Relaxed point defects in Se3Ga4Te (P3m1)

Each is one defect in a periodic cell, named by the atoms that it adds and removes. Nearby atoms may have rearranged, and its site needn't be the most stable one. Unless it was free, the lattice is the bulk crystal's, which may come from another functional.

One interstitial Te atom (Ga28Se21Te8, charge -4), loosely relaxed in r2SCAN+rVV10:
57
Lattice="7.675 6.6467 0 -1.9187 9.9701 0 0 0 16.312" pbc="T T T"
Se 2.197 7.49 1.446
Se 5.571 14.171 1.47
Se 3.827 4.182 1.739
Se 0.028 10.819 1.653
Se 3.79 10.866 1.735
Se 0.044 4.251 1.788
Se 5.865 7.602 1.791
Ga 0.053 8.312 2.699
Ga 5.715 12.058 2.72
Ga 5.755 5.322 2.772
Ga 1.96 5.441 2.777
Ga 3.848 8.651 2.805
Ga 0.166 1.957 2.902
Ga 1.819 11.917 2.88
Ga 0.174 9.104 5.072
Ga 5.78 12.201 5.125
Ga 5.781 5.42 5.178
Ga 1.929 5.598 5.187
Ga 3.806 8.78 5.226
Ga 1.788 12.01 5.333
Ga 0.147 2.092 5.356
Te 0.019 4.429 6.509
Te 3.839 4.388 6.547
Te 5.764 7.65 6.527
Te 3.901 11.047 6.542
Te 5.889 14.415 6.451
Te 1.928 7.736 6.66
Te 0.002 11.07 7.047
Se 7.005 9.275 9.554
Se -0.118 8.762 9.796
Se 2.122 12.392 9.802
Ga -0.242 11.374 9.932
Se 1.809 5.579 10.111
Se 5.661 5.737 10.099
Se 3.594 8.947 10.082
Se 5.604 12.394 10.07
Ga -0.191 4.511 11.123
Ga 3.76 4.469 11.132
Ga 5.668 7.98 11.166
Ga 3.7 11.139 11.227
Ga 5.689 14.596 11.168
Ga 1.701 7.982 11.266
Te 1.066 1.658 12.389
Ga 1.272 10.392 13.028
Ga 3.836 4.325 13.556
Ga -0.142 4.355 13.581
Ga 5.676 7.931 13.615
Ga 5.781 14.605 13.603
Ga 1.754 7.623 13.681
Ga 3.945 11.19 13.665
Se 5.669 5.658 14.607
Se 1.865 5.351 14.664
Se 3.644 8.881 14.671
Se 5.812 12.392 14.722
Se -0.005 8.87 14.832
Se 2.074 12.231 14.81
Se 7.144 9.13 15.073

One interstitial Te atom (Ga28Se21Te8, charge +1, atomic moments summing to 0.6 μB), loosely relaxed in r2SCAN+rVV10:
57
Lattice="7.675 6.6467 0 -1.9187 9.9701 0 0 0 16.312" pbc="T T T"
Se 3.887 4.402 1.43
Se 3.961 10.934 1.448
Se 5.724 14.276 1.443
Se 0.062 4.411 1.46
Se 2.003 7.624 1.475
Se 5.751 7.64 1.456
Se 0.03 10.976 1.595
Ga 2.069 12.147 2.444
Ga -0.074 2.199 2.507
Ga 0.011 8.639 2.499
Ga 1.973 5.43 2.65
Ga 5.784 5.452 2.626
Ga 3.866 8.755 2.635
Ga 5.805 12.103 2.642
Ga 2.261 12.209 4.832
Ga -0.28 2.287 4.906
Ga 0.04 8.357 4.895
Ga 1.966 5.402 5.099
Ga 5.831 5.42 5.068
Ga 3.878 8.714 5.07
Ga 5.844 12.054 5.096
Te 0.023 10.934 5.429
Te 3.91 10.937 6.421
Te 0.081 4.274 6.512
Te 3.905 4.264 6.464
Te 1.958 7.642 6.478
Te 5.812 7.617 6.485
Te 5.818 14.301 6.489
Te 0.698 11.47 7.979
Se 1.851 5.653 10.004
Se 5.682 5.66 10.011
Se 3.749 8.977 9.987
Se 5.689 12.29 10.005
Se -0.114 2.325 10.084
Se -0.105 8.974 10.083
Se 1.868 12.334 10.419
Ga 1.859 7.865 11.146
Ga -0.06 4.56 11.158
Ga 3.775 4.708 11.236
Ga 5.65 7.867 11.168
Ga 3.891 11.115 11.215
Ga 5.653 14.488 11.169
Ga -0.175 11.153 11.296
Ga -0.058 4.527 13.59
Ga 3.785 4.568 13.65
Ga 1.852 7.843 13.585
Ga 5.683 7.84 13.602
Ga 3.818 11.138 13.631
Ga 5.692 14.479 13.602
Ga -0.097 11.148 13.7
Se -0.103 2.324 14.738
Se 1.832 5.64 14.717
Se 5.718 5.639 14.73
Se -0.073 8.918 14.742
Se 3.752 8.929 14.722
Se 1.868 12.28 14.683
Se 5.705 12.273 14.723

One interstitial Te atom (Ga28Se21Te8, charge +3, atomic moments summing to 0.6 μB), loosely relaxed in r2SCAN+rVV10:
57
Lattice="7.675 6.6467 0 -1.9187 9.9701 0 0 0 16.312" pbc="T T T"
Se 0.193 4.43 1.495
Se 3.975 4.453 1.518
Se 2.057 7.721 1.543
Se 3.99 11.044 1.494
Se 5.895 14.387 1.529
Se 5.904 7.733 1.597
Se 0.157 11.044 1.567
Ga 5.917 12.16 2.537
Ga 0.158 2.238 2.617
Ga 3.956 8.847 2.61
Ga 2.082 12.205 2.569
Ga 2.065 5.528 2.687
Ga 5.89 5.494 2.662
Ga 0.138 8.817 2.651
Ga 0.225 2.292 5.023
Ga 3.75 8.99 5.039
Ga 5.965 11.889 4.966
Ga 2.248 12.325 4.986
Ga 2.096 5.55 5.122
Ga 5.868 5.473 5.086
Ga 0.183 8.807 5.068
Te 5.897 7.811 6.316
Te 0.286 11.119 6.293
Te 0.186 4.443 6.537
Te 4.023 11.127 6.508
Te 5.926 14.356 6.521
Te 3.987 4.441 6.554
Te 2.076 7.755 6.566
Te -1.884 9.978 8.228
Se 1.756 5.495 9.995
Se 3.723 8.844 9.989
Se 1.739 12.123 9.999
Se 5.57 12.186 9.998
Se -0.161 2.172 10.189
Se 5.52 5.487 10.154
Se -0.187 8.843 10.193
Ga 1.906 7.671 11.144
Ga 3.594 4.316 11.199
Ga -0.18 4.531 11.169
Ga 3.679 11.051 11.156
Ga 5.541 7.72 11.256
Ga -0.078 11.098 11.296
Ga 5.525 14.311 11.259
Ga -0.15 4.385 13.618
Ga 3.705 4.383 13.638
Ga 1.77 7.74 13.599
Ga 3.695 11.047 13.599
Ga 5.601 7.728 13.671
Ga -0.118 11.063 13.711
Ga 5.598 14.363 13.673
Se -0.155 2.198 14.747
Se 1.765 5.521 14.672
Se 5.597 5.514 14.749
Se -0.142 8.82 14.728
Se 3.661 8.841 14.722
Se 5.61 12.135 14.722
Se 1.804 12.165 14.769

One interstitial Te atom (Ga28Se21Te8, charge -1, atomic moments summing to 0.6 μB), loosely relaxed in r2SCAN+rVV10:
57
Lattice="7.675 6.6467 0 -1.9187 9.9701 0 0 0 16.312" pbc="T T T"
Se 0.04 4.386 1.533
Se 5.796 7.709 1.535
Se 5.794 14.346 1.529
Se 3.875 4.379 1.609
Se 1.956 7.727 1.559
Se 0.013 11.028 1.586
Se 3.893 11.03 1.574
Ga 0.003 2.188 2.677
Ga 1.922 5.512 2.687
Ga 5.814 5.505 2.683
Ga 0.009 8.802 2.679
Ga 3.878 8.811 2.678
Ga 1.948 12.11 2.707
Ga 5.807 12.146 2.675
Ga 0.001 2.191 5.088
Ga 1.923 5.521 5.11
Ga 5.812 5.506 5.109
Ga -0.001 8.795 5.097
Ga 3.879 8.812 5.092
Ga 1.951 12.129 5.132
Ga 5.812 12.151 5.089
Te 3.873 4.415 6.438
Te -0.006 11.018 6.434
Te 3.919 11.023 6.448
Te 0.036 4.385 6.486
Te 1.957 7.743 6.462
Te 5.794 7.717 6.484
Te 5.792 14.341 6.496
Te 1.909 11.832 9.351
Se 1.73 5.709 9.617
Se 5.89 5.616 9.702
Se 3.867 8.811 9.932
Se 0.046 2.277 9.974
Se -0.166 8.821 9.954
Se 5.731 12.112 9.993
Ga 0.115 4.494 11.037
Ga 3.783 5.573 10.985
Ga 5.818 7.732 10.993
Ga 1.851 7.779 10.96
Ga 0.063 11.062 11.002
Ga 3.737 11.064 11.005
Ga 5.63 14.34 11.042
Se 3.534 3.564 12.114
Ga 1.931 7.638 13.421
Ga 5.75 7.653 13.431
Ga 0.08 4.411 13.479
Ga 0.076 11.009 13.472
Ga 3.732 11.033 13.468
Ga 5.675 14.314 13.476
Ga 3.789 4.282 14.296
Se 0.024 2.163 14.531
Se -0.049 8.75 14.545
Se 3.826 8.763 14.536
Se 5.709 12.086 14.545
Se 5.828 5.546 14.781
Se 1.786 5.598 14.855
Se 1.908 11.851 15

One interstitial Se atom (Ga28Se22Te7, charge +2), loosely relaxed in r2SCAN+rVV10:
57
Lattice="7.675 6.6467 0 -1.9187 9.9701 0 0 0 16.312" pbc="T T T"
Se 3.877 4.523 1.538
Se 1.936 7.786 1.538
Se 5.786 14.459 1.542
Se 0.05 4.485 1.581
Se 5.805 7.787 1.578
Se 0.007 11.089 1.579
Se 3.897 11.101 1.595
Ga 1.934 12.258 2.572
Ga 5.797 12.26 2.644
Ga 0.028 2.268 2.661
Ga 1.954 5.602 2.7
Ga 5.795 5.575 2.698
Ga 0.026 8.87 2.69
Ga 3.848 8.857 2.654
Ga 1.926 12.355 4.966
Ga -0.142 2.412 5.098
Ga 1.954 5.619 5.132
Ga 5.816 5.604 5.122
Ga 0.047 8.768 5.134
Ga 3.844 8.753 5.075
Ga 5.968 12.41 5.078
Te 3.928 11.107 6.198
Te -0.005 11.128 6.339
Te 3.886 4.502 6.471
Te 5.792 7.8 6.548
Te 0.05 4.52 6.566
Te 1.967 7.804 6.589
Te 5.774 14.477 6.597
Se 1.996 11.382 8.125
Se -0.023 2.188 10.002
Se 1.874 5.537 10.007
Se 5.729 5.511 10.002
Se -0.077 8.835 10.024
Se 3.814 8.833 10.024
Se 5.709 12.136 10.006
Se 1.872 12.112 10.53
Ga 5.745 7.727 11.148
Ga -0.022 4.405 11.152
Ga 3.804 4.596 11.205
Ga 1.875 7.755 11.156
Ga 5.709 14.338 11.163
Ga -0.227 10.934 11.287
Ga 3.995 10.93 11.29
Ga -0.03 4.404 13.597
Ga 3.816 4.432 13.638
Ga 1.889 7.738 13.599
Ga 5.737 7.734 13.595
Ga 5.728 14.353 13.603
Ga -0.079 11.021 13.701
Ga 3.857 11.019 13.705
Se 1.874 5.52 14.707
Se 5.741 5.522 14.712
Se -0.044 8.802 14.749
Se 1.881 12.161 14.689
Se -0.063 2.21 14.755
Se 3.803 8.799 14.752
Se 5.749 12.166 14.764

One interstitial Se atom (Ga28Se22Te7, charge +4), loosely relaxed in r2SCAN+rVV10:
57
Lattice="7.675 6.6467 0 -1.9187 9.9701 0 0 0 16.312" pbc="T T T"
Se 0.081 4.389 1.549
Se 3.852 11.047 1.461
Se 3.872 4.468 1.594
Se 1.913 7.745 1.604
Se -0.003 11.041 1.628
Se 5.781 14.433 1.595
Se 5.792 7.73 1.669
Ga 5.782 12.163 2.483
Ga 3.835 8.875 2.628
Ga 1.942 12.182 2.558
Ga 0.02 2.224 2.744
Ga 1.931 5.542 2.72
Ga 5.776 5.506 2.77
Ga 0.013 8.84 2.755
Ga 5.799 11.866 4.896
Ga 2.132 12.283 4.981
Ga 3.685 9.009 5.064
Ga 0.005 2.247 5.183
Ga 5.735 5.459 5.219
Ga 1.92 5.584 5.151
Ga 0.014 8.834 5.211
Te 3.751 4.366 6.584
Te -0.028 4.527 6.57
Te 1.987 7.805 6.639
Te 5.7 7.773 6.578
Te 0.065 11.16 6.627
Te 3.895 11.199 6.568
Te 5.75 14.289 6.747
Se -1.85 9.893 8.091
Se 1.895 5.536 10
Se 3.852 8.883 10.002
Se 1.89 12.167 10.027
Se 5.713 12.21 10.023
Se -0.013 2.221 10.099
Se 5.762 5.564 10.106
Se -0.038 8.888 10.138
Ga 3.784 4.396 11.127
Ga -0.034 4.502 11.143
Ga 1.994 7.733 11.117
Ga 5.726 7.795 11.206
Ga 0.008 11.124 11.229
Ga 3.826 11.08 11.166
Ga 5.731 14.36 11.234
Ga -0.032 4.411 13.595
Ga 3.866 4.453 13.601
Ga 1.877 7.786 13.59
Ga 5.739 7.759 13.635
Ga 3.83 11.081 13.604
Ga -0.011 11.087 13.664
Ga 5.747 14.407 13.663
Se 1.895 5.549 14.619
Se -0.032 2.226 14.727
Se 5.738 5.553 14.733
Se -0.014 8.869 14.734
Se 3.791 8.862 14.691
Se 1.91 12.22 14.699
Se 5.744 12.181 14.714

One interstitial Se atom (Ga28Se22Te7, charge -2), relaxed in r2SCAN+rVV10:
57
Lattice="7.675 6.6467 0 -1.9187 9.9701 0 0 0 16.312" pbc="T T T"
Se 0.044 4.364 1.579
Se 3.88 4.363 1.641
Se 1.962 7.697 1.61
Se 5.794 7.687 1.581
Se 0.024 11.01 1.621
Se 3.893 11.012 1.609
Se 5.794 14.335 1.582
Ga 0.008 2.16 2.724
Ga 1.933 5.48 2.742
Ga 5.804 5.485 2.742
Ga 0.017 8.791 2.73
Ga 3.882 8.797 2.73
Ga 5.804 12.127 2.72
Ga 1.951 12.1 2.751
Ga 0.012 2.18 5.142
Ga 3.881 8.808 5.149
Ga 5.805 12.135 5.139
Ga 1.947 5.488 5.173
Ga 5.789 5.482 5.175
Ga 0.011 8.795 5.153
Ga 1.949 12.122 5.182
Te 0.039 4.378 6.535
Te 3.875 4.376 6.54
Te 1.963 7.72 6.514
Te 5.802 7.705 6.528
Te 0.004 11.015 6.502
Te 3.908 11.019 6.513
Te 5.793 14.33 6.536
Se 1.896 11.64 9.408
Se 5.767 5.672 9.73
Se 1.766 5.753 9.675
Se -0.292 8.904 9.836
Se 0.136 2.355 9.889
Se 3.894 8.844 9.873
Se 5.662 12.167 9.976
Ga 1.746 7.912 10.813
Ga 5.888 7.802 10.902
Ga 3.656 11.08 10.944
Ga 0.093 4.56 10.979
Ga 0.124 11.115 10.951
Ga 5.542 14.423 10.989
Ga 3.747 5.871 11.406
Se 3.713 3.541 11.946
Ga 2.092 7.563 13.229
Ga 5.707 7.62 13.332
Ga 0.06 4.387 13.419
Ga 0.059 10.961 13.422
Ga 3.713 11.012 13.405
Ga 5.687 14.346 13.42
Ga 3.799 4.204 14.151
Se 0.024 2.148 14.478
Se -0.01 8.705 14.469
Se 3.842 8.76 14.493
Se 5.695 12.089 14.47
Se 5.808 5.535 14.732
Se 1.821 5.563 14.743
Se 1.89 11.821 14.948

One interstitial Se atom (Ga28Se22Te7, charge -4), loosely relaxed in r2SCAN+rVV10:
57
Lattice="7.675 6.6467 0 -1.9187 9.9701 0 0 0 16.312" pbc="T T T"
Se 6.12 7.547 1.385
Se 1.687 7.595 1.408
Se 3.89 10.843 1.623
Se -0.025 4.299 1.723
Se 3.894 4.347 1.754
Se 0.13 10.999 1.77
Se 5.753 14.213 1.761
Ga 1.9 5.52 2.69
Ga 3.89 8.259 2.747
Ga 0.032 2.078 2.768
Ga 5.795 5.542 2.752
Ga 0.021 8.721 2.759
Ga 2.124 11.992 2.85
Ga 5.655 11.96 2.86
Ga 1.951 5.708 5.097
Ga 3.878 9.274 5.105
Ga -0.023 2.237 5.184
Ga 5.732 5.73 5.158
Ga 0.043 8.845 5.17
Ga 5.597 12.138 5.303
Ga 2.096 12.182 5.293
Te 0.054 4.516 6.475
Te 3.83 4.54 6.478
Te 2.012 7.864 6.533
Te 0.024 11.097 6.478
Te 5.748 14.49 6.504
Te 5.744 7.882 6.604
Te 3.84 11.289 7.027
Se 1.313 12.501 9.58
Se 3.763 8.788 9.828
Se 5.91 12.3 9.828
Se 5.657 5.452 10.037
Se 1.875 5.744 10.006
Se -0.253 2.264 10.06
Se -0.131 9.005 10.056
Ga 3.661 4.35 11.099
Ga 0.024 4.534 11.105
Ga 5.569 7.696 11.119
Ga 1.839 7.942 11.125
Ga 4.646 10.656 11.149
Ga -0.085 11.286 11.101
Ga 5.695 14.385 11.122
Se 2.835 11.652 12.303
Ga 5.563 7.694 13.547
Ga 5.69 14.377 13.549
Ga 3.661 4.318 13.555
Ga -0.004 4.522 13.551
Ga 1.833 7.927 13.556
Ga 4.568 10.684 13.578
Ga -0.072 11.279 13.556
Se -0.249 2.26 14.575
Se 5.641 5.44 14.609
Se 1.868 5.71 14.63
Se -0.139 9.003 14.603
Se 3.758 8.774 14.858
Se 5.886 12.289 14.855
Se 1.333 12.473 15.079

One interstitial Se atom (Ga28Se22Te7, charge +1, atomic moments summing to 0.7 μB), loosely relaxed in r2SCAN+rVV10:
57
Lattice="7.675 6.6467 0 -1.9187 9.9701 0 0 0 16.312" pbc="T T T"
Se 0.087 4.453 1.544
Se 3.885 4.55 1.541
Se 1.89 7.794 1.546
Se 5.836 7.777 1.539
Se -0.006 11.095 1.513
Se 5.809 14.496 1.541
Se 3.895 11.124 1.673
Ga 3.862 8.803 2.598
Ga 1.863 12.284 2.556
Ga 5.886 12.29 2.609
Ga 0.035 2.259 2.696
Ga 1.941 5.607 2.714
Ga 5.809 5.588 2.71
Ga 0.019 8.932 2.736
Ga 3.878 8.575 5
Ga 1.736 12.397 4.954
Ga 6.114 12.426 5.007
Ga 0.035 2.269 5.139
Ga 5.822 5.597 5.147
Ga 1.946 5.634 5.161
Ga 0.051 8.943 5.188
Te 3.942 11.108 5.665
Te 0.057 4.468 6.549
Te 3.891 4.499 6.498
Te 1.978 7.831 6.581
Te 5.82 7.814 6.552
Te 0.078 11.169 6.569
Te 5.81 14.451 6.573
Se 3.081 11.453 7.998
Se 1.826 5.516 10.047
Se 5.661 5.503 10.046
Se -0.109 8.833 10.049
Se -0.097 2.176 10.052
Se 3.754 8.817 10.092
Se 5.661 12.129 10.078
Se 1.785 12.151 10.348
Ga -0.067 4.39 11.189
Ga 3.748 4.497 11.239
Ga 1.821 7.723 11.185
Ga 5.681 7.71 11.195
Ga 5.664 14.358 11.178
Ga -0.193 10.986 11.26
Ga 3.812 10.994 11.284
Ga -0.076 4.401 13.63
Ga 1.843 7.727 13.623
Ga 5.68 7.712 13.633
Ga 5.685 14.353 13.621
Ga 3.772 4.425 13.663
Ga -0.116 11.023 13.677
Ga 3.789 11.028 13.7
Se 1.829 5.516 14.741
Se 1.821 12.155 14.728
Se -0.106 2.195 14.757
Se 5.701 5.506 14.756
Se -0.089 8.806 14.753
Se 3.752 8.804 14.771
Se 5.692 12.161 14.779

One interstitial Se atom (Ga28Se22Te7, charge -1, atomic moments summing to 0.6 μB), relaxed in r2SCAN+rVV10:
57
Lattice="7.675 6.6467 0 -1.9187 9.9701 0 0 0 16.312" pbc="T T T"
Se 0.034 4.378 1.562
Se 3.876 4.374 1.62
Se 1.96 7.715 1.586
Se 5.793 7.704 1.566
Se 0.018 11.022 1.598
Se 3.892 11.027 1.587
Se 5.795 14.342 1.562
Ga 0.01 2.175 2.704
Ga 1.926 5.497 2.709
Ga 5.806 5.496 2.711
Ga 0.016 8.802 2.705
Ga 3.876 8.815 2.705
Ga 1.949 12.108 2.724
Ga 5.799 12.139 2.705
Ga 0.017 2.187 5.12
Ga 1.938 5.505 5.135
Ga 5.788 5.491 5.14
Ga 0.007 8.811 5.125
Ga 3.876 8.827 5.12
Ga 5.798 12.144 5.123
Ga 1.945 12.125 5.153
Te 0.038 4.388 6.504
Te 3.866 4.386 6.493
Te 1.959 7.734 6.476
Te 5.795 7.715 6.49
Te 0.005 11.023 6.485
Te 3.901 11.031 6.494
Te 5.793 14.346 6.509
Se 1.898 11.693 9.454
Se 1.712 5.72 9.601
Se 5.891 5.647 9.668
Se -0.161 8.837 9.946
Se 3.881 8.817 9.907
Se 0.092 2.288 9.951
Se 5.677 12.13 9.976
Ga 3.78 5.591 10.95
Ga 1.857 7.794 10.936
Ga 0.08 4.509 11.003
Ga 5.846 7.751 10.967
Ga 0.136 11.094 10.972
Ga 3.657 11.073 10.96
Ga 5.617 14.366 11.018
Se 3.622 3.565 12.048
Ga 0.062 4.415 13.447
Ga 1.937 7.641 13.397
Ga 5.754 7.654 13.408
Ga 0.082 11.002 13.441
Ga 3.722 11.033 13.425
Ga 5.657 14.328 13.452
Ga 3.795 4.28 14.241
Se 0.029 2.166 14.499
Se -0.051 8.746 14.518
Se 3.831 8.769 14.511
Se 5.698 12.09 14.509
Se 1.791 5.585 14.812
Se 5.821 5.555 14.774
Se 1.904 11.867 14.965

Ga in place of one Te atom (Ga29Se21Te6, charge +1), loosely relaxed in r2SCAN+rVV10:
56
Lattice="7.675 6.6467 0 -1.9187 9.9701 0 0 0 16.312" pbc="T T T"
Se 0.073 11.009 1.371
Se 3.883 4.387 1.639
Se 5.845 14.351 1.631
Se 0.092 4.364 1.653
Se 2.031 7.733 1.668
Se 5.84 7.652 1.662
Se 3.928 11.033 1.652
Ga 1.895 12.091 2.641
Ga 0.154 2.086 2.66
Ga 0.078 8.901 2.682
Ga 5.846 12.141 2.741
Ga 5.816 5.431 2.772
Ga 1.977 5.518 2.776
Ga 3.954 8.824 2.788
Ga 0.469 1.858 5.099
Ga 0.075 9.33 5.106
Ga 1.571 11.947 5.077
Ga 5.79 5.329 5.202
Ga 1.889 5.599 5.203
Ga 4.016 8.868 5.22
Ga 5.842 12.161 5.17
Te 0.076 4.206 6.497
Te 3.75 4.271 6.522
Te 5.966 7.619 6.501
Te 1.925 7.918 6.523
Te 3.739 11.173 6.495
Te 6 14.479 6.519
Ga -0.056 11.228 7.87
Se 1.829 5.586 9.939
Se 5.659 5.551 9.946
Se 3.772 8.887 9.942
Se 5.677 12.214 9.944
Se -0.087 8.917 10.025
Se 1.818 12.197 10.049
Se -0.066 2.232 10.051
Ga -0.066 4.506 11.109
Ga 3.742 4.502 11.107
Ga 5.653 7.743 11.11
Ga 1.879 7.783 11.099
Ga 3.806 11.075 11.108
Ga 5.645 14.411 11.103
Ga -0.075 11.093 11.239
Ga -0.07 4.467 13.55
Ga 3.763 4.465 13.549
Ga 1.85 7.777 13.543
Ga 3.772 11.101 13.55
Ga 5.671 14.432 13.545
Ga 5.677 7.774 13.552
Ga -0.075 11.101 13.652
Se -0.109 2.257 14.68
Se 1.839 5.568 14.669
Se 5.671 5.567 14.676
Se -0.086 8.857 14.676
Se 3.753 8.888 14.666
Se 1.862 12.229 14.676
Se 5.674 12.218 14.66

Ga in place of one Te atom (Ga29Se21Te6, charge +3), loosely relaxed in r2SCAN+rVV10:
56
Lattice="7.675 6.6467 0 -1.9187 9.9701 0 0 0 16.312" pbc="T T T"
Se 0.007 11.072 1.534
Se 0.019 4.418 1.747
Se 3.827 4.453 1.685
Se 1.97 7.771 1.736
Se 3.871 11.082 1.711
Se 5.779 14.394 1.712
Se 5.78 7.734 1.766
Ga 0.014 8.927 2.705
Ga 1.87 12.171 2.663
Ga 0.077 2.168 2.751
Ga 5.752 5.496 2.84
Ga 1.918 5.557 2.844
Ga 5.769 12.188 2.838
Ga 3.868 8.887 2.869
Ga 1.926 12.255 5.127
Ga -0.008 8.927 5.184
Ga 0.122 2.087 5.252
Ga 5.732 5.423 5.269
Ga 1.845 5.601 5.27
Ga 3.913 8.919 5.294
Ga 5.78 12.178 5.269
Te 5.824 7.665 6.64
Te 1.897 7.89 6.647
Te 0.017 4.332 6.658
Te 3.726 4.388 6.662
Te 3.75 11.174 6.66
Te 5.843 14.46 6.67
Ga -0.192 10.994 7.843
Se 0.052 2.149 9.924
Se 5.706 5.5 9.873
Se 1.888 5.558 9.867
Se -0.036 8.946 9.921
Se 3.851 8.856 9.853
Se 1.817 12.121 9.916
Se 5.735 12.176 9.863
Ga 3.781 4.427 11.009
Ga -0.005 4.461 11.005
Ga 5.731 7.698 11.006
Ga 1.957 7.769 10.999
Ga 3.845 11.045 11.007
Ga 5.701 14.377 11.009
Ga -0.004 11.069 11.217
Ga -0.01 4.395 13.455
Ga 3.831 4.403 13.457
Ga 5.764 7.749 13.456
Ga 1.903 7.755 13.453
Ga 3.817 11.072 13.459
Ga 5.764 14.396 13.459
Ga -0.009 11.065 13.632
Se 1.898 5.529 14.535
Se 5.742 5.529 14.545
Se 5.741 12.174 14.545
Se -0.051 2.219 14.631
Se -0.014 8.815 14.626
Se 3.821 8.849 14.553
Se 1.932 12.195 14.631

Ga in place of one Te atom (Ga29Se21Te6, charge -1), loosely relaxed in r2SCAN+rVV10:
56
Lattice="7.675 6.6467 0 -1.9187 9.9701 0 0 0 16.312" pbc="T T T"
Se -0.016 11.113 1.484
Se 3.896 11.069 1.615
Se 5.782 14.438 1.647
Se 0.022 4.404 1.663
Se 3.839 4.39 1.664
Se 5.764 7.703 1.651
Se 1.95 7.756 1.657
Ga 0.022 8.966 2.726
Ga 1.888 12.103 2.739
Ga 5.79 12.214 2.74
Ga 1.916 5.531 2.782
Ga 5.733 5.503 2.798
Ga 3.877 8.865 2.766
Ga 0.002 2.16 2.865
Ga 0.18 9.486 5.114
Ga 5.708 5.369 5.239
Ga 1.906 5.52 5.212
Ga 3.926 8.877 5.199
Ga 1.725 11.655 5.15
Ga 5.872 12.299 5.159
Ga 0.252 1.825 5.321
Te 3.705 4.086 6.472
Te -0.013 4.306 6.482
Te 1.908 7.833 6.477
Te 3.945 11.165 6.507
Te 5.995 14.635 6.469
Te 5.701 7.617 6.574
Ga 0.007 11.284 7.23
Se -0.043 2.215 9.997
Se 1.881 5.539 9.975
Se 5.713 5.542 9.98
Se -0.044 8.865 9.995
Se 3.79 8.867 9.984
Se 1.888 12.186 10.004
Se 5.723 12.198 9.977
Ga -0.03 4.441 11.11
Ga 3.81 4.439 11.12
Ga 1.887 7.747 11.113
Ga 5.712 7.756 11.114
Ga -0.027 11.077 11.123
Ga 3.825 11.078 11.119
Ga 5.718 14.405 11.118
Ga -0.033 4.439 13.55
Ga 3.808 4.438 13.558
Ga 1.882 7.751 13.552
Ga 5.72 7.758 13.553
Ga -0.032 11.081 13.559
Ga 3.81 11.077 13.554
Ga 5.719 14.411 13.556
Se -0.047 2.223 14.67
Se 1.875 5.54 14.684
Se 5.715 5.549 14.688
Se -0.043 8.866 14.676
Se 3.789 8.863 14.676
Se 1.882 12.19 14.673
Se 5.714 12.194 14.675

Ga in place of one Se atom (Ga29Se20Te7, charge +1), loosely relaxed in r2SCAN+rVV10:
56
Lattice="7.675 6.6467 0 -1.9187 9.9701 0 0 0 16.312" pbc="T T T"
Se 2.095 7.683 1.516
Se 4.019 4.496 1.646
Se 0.109 4.57 1.57
Se 5.904 7.792 1.576
Se 4.031 11.075 1.645
Se 5.874 14.453 1.572
Ga 3.946 8.807 2.716
Ga 2.299 12.337 2.705
Ga -0.043 2.467 2.779
Ga 2.029 5.561 2.766
Ga 5.966 5.637 2.775
Ga 0.227 8.607 2.766
Ga 5.942 12.32 2.794
Ga 0.049 11.037 3.132
Ga -0.386 2.435 5.182
Ga 1.903 5.547 5.209
Ga 5.868 5.554 5.212
Ga 0.004 8.269 5.174
Ga 3.824 8.72 5.152
Ga 1.93 12.131 5.157
Ga 5.814 12.212 5.245
Te -0.159 10.92 5.97
Te 3.875 4.36 6.449
Te 3.843 10.984 6.44
Te 0.049 4.462 6.713
Te 1.997 7.712 6.713
Te 5.697 7.699 6.694
Te 5.696 14.34 6.758
Se 1.841 12.199 9.941
Se -0.068 2.233 9.957
Se 1.848 5.554 9.987
Se 5.679 5.557 9.982
Se -0.069 8.887 9.958
Se 3.77 8.892 9.987
Se 5.674 12.196 9.982
Ga -0.067 4.443 11.1
Ga 3.773 4.428 11.098
Ga 1.856 7.776 11.098
Ga 5.703 7.777 11.1
Ga -0.06 11.1 11.086
Ga 3.757 11.104 11.106
Ga 5.699 14.422 11.093
Ga 3.775 4.434 13.537
Ga -0.061 4.452 13.536
Ga 1.86 7.783 13.537
Ga 5.708 7.779 13.537
Ga -0.062 11.105 13.526
Ga 3.767 11.107 13.545
Ga 5.704 14.427 13.533
Se 1.854 5.562 14.643
Se 5.686 5.56 14.642
Se 3.776 8.887 14.65
Se -0.06 2.24 14.664
Se -0.065 8.899 14.658
Se 1.836 12.198 14.683
Se 5.687 12.213 14.65

Ga in place of one Se atom (Ga29Se20Te7, charge +3), loosely relaxed in r2SCAN+rVV10:
56
Lattice="7.675 6.6467 0 -1.9187 9.9701 0 0 0 16.312" pbc="T T T"
Se 0.067 4.384 1.575
Se 3.915 4.386 1.606
Se 1.993 7.719 1.606
Se 5.835 7.718 1.576
Se 0.075 11.043 1.58
Se 3.908 11.031 1.591
Se 5.831 14.36 1.609
Ga 0.066 2.177 2.687
Ga 1.973 5.493 2.69
Ga 5.82 5.511 2.697
Ga 0.06 8.838 2.695
Ga 3.91 8.823 2.697
Ga 1.984 12.14 2.701
Ga 5.819 12.138 2.696
Ga 0.074 2.14 5.115
Ga 1.981 5.452 5.122
Ga 5.812 5.479 5.126
Ga 0.065 8.794 5.122
Ga 3.915 8.788 5.129
Ga 1.98 12.109 5.135
Ga 5.828 12.093 5.131
Te 1.972 7.72 6.539
Te 5.803 14.371 6.535
Te 0.054 4.385 6.576
Te 3.887 4.406 6.563
Te 5.827 7.734 6.567
Te 0.044 11.049 6.566
Te 3.886 11.045 6.567
Se 1.82 5.522 9.916
Se -0.096 8.823 9.922
Se 5.636 12.271 9.899
Se 5.623 5.536 9.959
Se 3.704 8.883 9.985
Se 1.819 12.191 9.952
Ga 3.692 4.405 11.109
Ga 5.409 7.625 11.112
Ga 1.772 7.694 11.113
Ga 0.103 10.906 11.143
Ga 3.782 11.132 11.093
Ga 5.662 14.446 11.105
Ga -0.154 4.775 11.151
Ga -0.072 2.289 11.613
Ga 3.84 11.191 13.536
Ga 5.726 14.467 13.548
Ga 3.759 4.459 13.55
Ga -0.022 4.885 13.604
Ga 1.87 7.767 13.566
Ga 5.652 7.794 13.64
Ga 0.249 10.965 13.603
Se 0.038 2.342 14.221
Se 5.695 5.6 14.64
Se 3.776 8.961 14.634
Se 1.962 5.631 14.802
Se -0.042 8.841 14.762
Se 1.956 12.262 14.757
Se 5.659 12.305 14.773
